Relaxed structures from a DFT study of these cases:
- dichlorodimethylsilane adsorbed on methylated amorphous SiO2 (a model of SiOCH), with 2.8 Si-CH3 and 1.4 OH per nm²
- the reaction O-H* + SiMe2Cl2 → O-SiMe2Cl* + HCl (SiMe2Cl2 = dichlorodimethylsilane) on methylated amorphous SiO2 (a model of SiOCH), with 2.8 Si-CH3 and 1.4 OH per nm²

They can include metastable forms and reference structures, such as a clean host or a free molecule. Learned potentials proposed many of the starting structures, and made any amorphous part.

A slab (C6ClH25O56Si30), relaxed in r2SCAN+rVV10 with the first 34 atoms held:
118
Lattice="12.0481 0 0 -0.1842 12.0409 0 0 0 30" pbc="T T F"
H 6.495 8.504 6
H 1.397 2.37 6.221
H 5.891 4.253 6.189
H 11.44 11.547 6.236
O 0.269 11.59 6.618
O 0.771 2.226 6.933
O 8.161 3.645 7.092
H 10.634 4.226 7.212
Si 6.606 3.958 7.436
Si 6.571 8.685 7.449
Si 0.771 0.764 7.654
O 7.192 10.182 7.744
H 2.94 4.14 7.884
Si 9.444 3.98 8.027
O 5.941 2.668 8.148
O 7.549 7.546 8.092
O 5.076 8.57 8.086
O 2.237 0.405 8.21
O 6.488 5.182 8.481
O 9.145 0.083 8.704
O 11.695 0.874 8.784
O 9.067 5.368 8.81
O 3.884 10.753 8.875
O 9.703 2.679 8.951
Si 7.654 6.183 8.968
Si 7.948 10.878 9
Si 3.326 0.06 9.346
Si 10.2 1.178 9.301
Si 4.285 9.267 9.312
O 8.806 9.659 9.647
O 2.968 8.441 9.835
O 6.863 11.426 10.101
O 5.329 9.28 10.562
O 2.308 11.819 10.685
Si 3.015 4.298 9.33
O 3.009 5.892 9.468
O 4.472 1.164 9.662
Si 5.366 2.515 9.669
O 4.383 3.746 9.989
O 1.803 3.594 10.148
O 7.307 6.464 10.517
Si 2.849 7.023 10.58
O 6.537 2.63 10.806
O 10.326 1.089 10.904
Si 9.202 9.482 11.213
O 1.406 6.792 11.288
O 11.727 3.264 11.538
O 10.681 10.028 11.483
O 4.136 7.031 11.581
Si 1.299 3.314 11.664
O 9.02 7.969 11.719
Si 7.092 11.468 11.715
Si 10.467 2.338 11.924
O 9.039 3.157 11.87
Si 4.97 8.4 11.917
Si 7.576 2.414 12.035
Si 7.675 7.092 11.953
Si 2.005 0.292 12.133
O 7.931 0.849 12.059
O 8.178 10.354 12.096
O 1.963 1.926 12.214
O 0.316 11.828 12.338
O 6.409 7.965 12.517
O 1.69 4.573 12.64
O 5.864 11.264 12.745
Si 1.16 6.119 12.751
Si 11.43 10.605 12.79
O 3.975 9.247 12.865
O 8.005 5.965 13.036
O 0.261 9.354 13.306
O 2.736 11.615 13.262
O 10.767 1.822 13.413
O 11.701 6.118 13.359
O 7.065 2.765 13.534
H 9.205 3.888 13.74
O 1.932 7.17 13.738
O 10.397 11.245 13.886
Si 3.356 10.278 13.955
Si 1.135 8.472 14.351
Si 5.963 11.252 14.413
Si 10.306 0.708 14.487
O 9.167 4.277 14.624
Si 8.502 5.771 14.577
H 7.054 9.123 14.749
H 8.275 10.388 14.712
O 8.76 1.014 14.813
O 6.209 0.737 14.923
Si 7.365 1.871 14.907
Si 11.305 6.466 14.939
O 2.266 9.495 14.879
O 4.53 10.711 14.95
O 9.716 6.802 14.96
C 7.276 10.145 15.062
H 6.229 5.476 15.432
O 0.07 7.835 15.39
C 7.102 6.058 15.729
H 6.826 7.114 15.703
O 11.206 0.902 15.804
H 11.426 4.149 15.757
H 0.877 5.045 16.077
C 11.834 5.111 16.065
H 7.264 10.184 16.154
C 7.222 2.776 16.493
H 6.308 3.369 16.532
H 8.076 3.415 16.7
H 7.355 5.808 16.76
H 11.35 10.045 16.779
H 0.93 10.731 16.842
H 11.507 5.318 17.087
Si 11.472 0.396 17.334
H 7.16 2.018 17.277
C -0.051 10.735 17.325
H 1.431 1.752 17.679
C 0.465 1.661 18.182
H -0.021 2.638 18.163
Cl 9.627 0.315 18.284
H 0.069 10.348 18.339
H 0.645 1.389 19.223
